Relaxed structures: Pm-3m YMg(100) on P-3m1 SiTe2(01-11)

8 cells of YMg(100) on 4 of SiTe2(01-11), with [001] along [1-213]; the film is strained by +2.2% and −3.5% in the plane and +0.9% along its normal. The learned potential PET-MAD placed the film on the substrate, for up to three pairs of terminations. DFT then relaxed up to 6 Å on each side of the interface, with the rest of the substrate held and the rest of the film rigid, and the same atoms of each slab alone.

The interface (32 Mg, 16 Si, 32 Te and 32 Y atoms), relaxed in r2SCAN+rVV10:
112
Lattice="-1.8929 7.5335 0 -15.1436 0 0 0 0 40.32" pbc="T T F"
Te -15.805 6.148 7.23
Te -12.019 6.148 7.23
Te -8.233 6.148 7.23
Te -4.447 6.148 7.23
Te -14.587 2.462 8.171
Te -10.801 2.462 8.171
Te -7.015 2.462 8.171
Te -3.229 2.462 8.171
Si -13.907 4.878 8.32
Si -10.121 4.878 8.32
Si -6.336 4.878 8.32
Si -2.55 4.878 8.32
Te -13.314 4.929 10.787
Te -9.528 4.929 10.787
Te -5.742 4.929 10.787
Te -1.956 4.929 10.787
Si -15.02 2.827 10.91
Si -11.234 2.827 10.91
Si -7.448 2.827 10.91
Si -3.662 2.827 10.91
Te -13.181 0.957 11.15
Te -9.395 0.957 11.15
Te -5.609 0.957 11.15
Te -1.823 0.957 11.15
Si -5.156 1.247 13.621
Si -9.463 1.317 13.673
Si -13.262 1.5 13.705
Te -3.73 3.308 13.726
Te -14.992 3.403 13.67
Si -1.686 1.425 13.782
Te -11.076 3.221 14.011
Te -5.575 6.798 14.296
Te -16.586 6.98 14.613
Te -8.705 5.277 14.693
Te -7.279 1.891 14.937
Te -12.241 6.783 14.945
Si -9.798 6.903 16.247
Te -13.136 2.085 16.739
Si -5.143 7.205 16.791
Te -1.904 1.886 16.91
Si -13.732 7.465 17.014
Si -14.96 0.221 17.105
Te -3.614 5.154 17.174
Te -10.012 1.336 18.365
Te -6.274 2.27 18.472
Te -11.065 5.027 18.456
Te -14.845 4.287 18.609
Te -7.322 5.906 18.562
Y -3.883 0.783 19.377
Y -1.868 5.923 19.605
Y -9.626 7.406 19.56
Y -0.604 1.692 19.722
Y -12.428 2.69 19.727
Y -8.707 3.633 19.766
Y -4.977 4.593 19.835
Y -13.335 6.555 19.761
Mg -6.356 2.15 21.576
Mg -10.998 5.125 21.615
Mg -7.375 6.121 21.603
Mg -13.597 0.375 21.722
Mg -10.027 1.286 21.669
Mg -2.836 3.158 21.674
Mg -14.645 4.208 21.66
Mg -3.918 7.063 21.753
Y -12.27 2.781 23.498
Y -8.686 3.679 23.471
Y -13.231 6.502 23.545
Y -9.668 7.441 23.493
Y -4.236 0.886 23.595
Y -0.645 1.824 23.639
Y -5.189 4.601 23.568
Y -1.669 5.582 23.591
Mg -13.577 0.397 25.473
Mg -10.027 1.339 25.473
Mg -6.478 2.28 25.473
Mg -2.929 3.222 25.473
Mg -14.523 4.164 25.473
Mg -10.974 5.105 25.473
Mg -7.425 6.047 25.473
Mg -3.875 6.989 25.473
Y -4.23 0.868 27.392
Y -0.681 1.81 27.392
Y -12.275 2.751 27.392
Y -8.726 3.693 27.392
Y -5.177 4.635 27.392
Y -1.628 5.576 27.392
Y -13.222 6.518 27.392
Y -9.673 7.46 27.392
Mg -13.575 0.397 29.282
Mg -10.026 1.338 29.282
Mg -6.476 2.28 29.282
Mg -2.927 3.222 29.282
Mg -14.521 4.163 29.282
Mg -10.972 5.105 29.282
Mg -7.423 6.047 29.282
Mg -3.874 6.989 29.282
Y -4.232 0.866 31.208
Y -0.683 1.808 31.208
Y -12.277 2.749 31.208
Y -8.728 3.691 31.208
Y -5.178 4.633 31.208
Y -1.629 5.574 31.208
Y -13.223 6.516 31.208
Y -9.674 7.458 31.208
Mg -13.577 0.395 33.168
Mg -10.028 1.336 33.168
Mg -6.478 2.278 33.168
Mg -2.929 3.22 33.168
Mg -14.523 4.162 33.168
Mg -10.974 5.103 33.168
Mg -7.425 6.045 33.168
Mg -3.876 6.987 33.168

The strained slab of Pm-3m YMg(100) alone (32 Mg and 32 Y atoms), relaxed in r2SCAN+rVV10:
64
Lattice="-1.8929 7.5335 0 -15.1436 0 0 0 0 26.88" pbc="T T F"
Y -4.228 0.898 6.766
Y -0.68 1.84 6.765
Y -12.274 2.782 6.763
Y -8.723 3.724 6.763
Y -5.174 4.665 6.764
Y -1.624 5.606 6.765
Y -13.219 6.55 6.765
Y -9.67 7.49 6.766
Mg -13.574 0.428 8.587
Mg -10.025 1.372 8.586
Mg -6.476 2.313 8.587
Mg -2.926 3.253 8.587
Mg -14.52 4.194 8.587
Mg -10.971 5.134 8.586
Mg -7.422 6.076 8.587
Mg -3.873 7.019 8.587
Y -4.228 0.899 10.489
Y -0.679 1.84 10.489
Y -12.272 2.781 10.49
Y -8.724 3.724 10.49
Y -5.173 4.665 10.49
Y -1.624 5.607 10.489
Y -13.218 6.55 10.489
Y -9.671 7.491 10.489
Mg -13.574 0.428 12.426
Mg -10.024 1.37 12.426
Mg -6.475 2.312 12.426
Mg -2.926 3.253 12.426
Mg -14.52 4.195 12.426
Mg -10.971 5.137 12.426
Mg -7.422 6.078 12.426
Mg -3.873 7.02 12.426
Y -4.227 0.899 14.345
Y -0.678 1.841 14.345
Y -12.272 2.783 14.345
Y -8.723 3.724 14.345
Y -5.174 4.666 14.345
Y -1.625 5.608 14.345
Y -13.219 6.549 14.345
Y -9.67 7.491 14.345
Mg -13.572 0.428 16.235
Mg -10.023 1.37 16.235
Mg -6.473 2.311 16.235
Mg -2.924 3.253 16.235
Mg -14.518 4.195 16.235
Mg -10.969 5.136 16.235
Mg -7.42 6.078 16.235
Mg -3.871 7.02 16.235
Y -4.229 0.897 18.161
Y -0.68 1.839 18.161
Y -12.274 2.78 18.161
Y -8.725 3.722 18.161
Y -5.175 4.664 18.161
Y -1.626 5.606 18.161
Y -13.22 6.547 18.161
Y -9.671 7.489 18.161
Mg -13.574 0.426 20.121
Mg -10.025 1.368 20.121
Mg -6.475 2.309 20.121
Mg -2.926 3.251 20.121
Mg -14.52 4.193 20.121
Mg -10.971 5.134 20.121
Mg -7.422 6.076 20.121
Mg -3.873 7.018 20.121
